Relaxed structures from a DFT study of atomic O adsorbed on bare zinc-blende ZnS(110)

They can include metastable forms and reference structures, such as a clean host or a free molecule. Learned potentials proposed many of the starting structures, and made any amorphous part.

A slab (OS30Zn30), relaxed in r2SCAN+rVV10 with the first 24 atoms held:
61
Lattice="11.3905 0 0 0 10.7391 0 0 0 25" pbc="T T F"
S 1.899 3.935 5
S 5.695 3.935 5.001
S 9.492 3.935 5
S 1.899 9.304 5
S 5.695 9.304 5.001
S 9.492 9.304 5
Zn 0 5.002 5.55
Zn 3.797 5.002 5.551
Zn 7.594 5.002 5.551
Zn 0 10.371 5.551
Zn 3.797 10.371 5.551
Zn 7.594 10.371 5.551
S 0 1.351 7.039
S 3.797 1.351 7.039
S 7.594 1.351 7.039
Zn 1.899 2.704 6.959
Zn 5.695 2.704 6.959
Zn 9.492 2.704 6.959
S 0 6.721 7.039
S 3.797 6.72 7.039
S 7.594 6.72 7.039
Zn 1.899 8.074 6.959
Zn 5.695 8.073 6.959
Zn 9.492 8.074 6.959
Zn 7.581 0.001 8.936
S 1.896 4.008 8.935
S 5.716 3.999 8.928
S 9.493 4.012 8.932
Zn 3.816 5.344 8.917
Zn 7.599 5.387 8.945
Zn 11.389 5.375 8.939
S 1.892 9.385 8.896
S 5.69 9.368 8.944
S 9.482 9.376 8.931
Zn 3.799 10.738 8.94
Zn 11.376 10.733 8.937
Zn 1.908 7.962 10.744
S 7.589 1.349 10.832
S 11.387 1.344 10.826
S 3.789 1.374 10.812
S 3.832 6.683 10.809
S 7.604 6.741 10.842
Zn 1.883 2.71 10.914
Zn 5.695 2.711 10.904
Zn 9.491 2.703 10.893
S 11.374 6.731 10.855
Zn 5.689 8.093 10.939
Zn 9.493 8.124 10.92
O 2.388 9.206 12.134
Zn 0 4.992 12.326
Zn 3.801 4.984 12.315
Zn 7.595 5.009 12.312
Zn 7.58 10.383 12.338
Zn 3.885 10.491 12.378
Zn 11.309 10.627 12.582
S 1.897 3.933 12.876
S 5.705 3.93 12.869
S 9.49 3.926 12.859
S 5.703 9.303 12.912
S 9.49 9.336 12.884
S 1.824 9.936 13.577
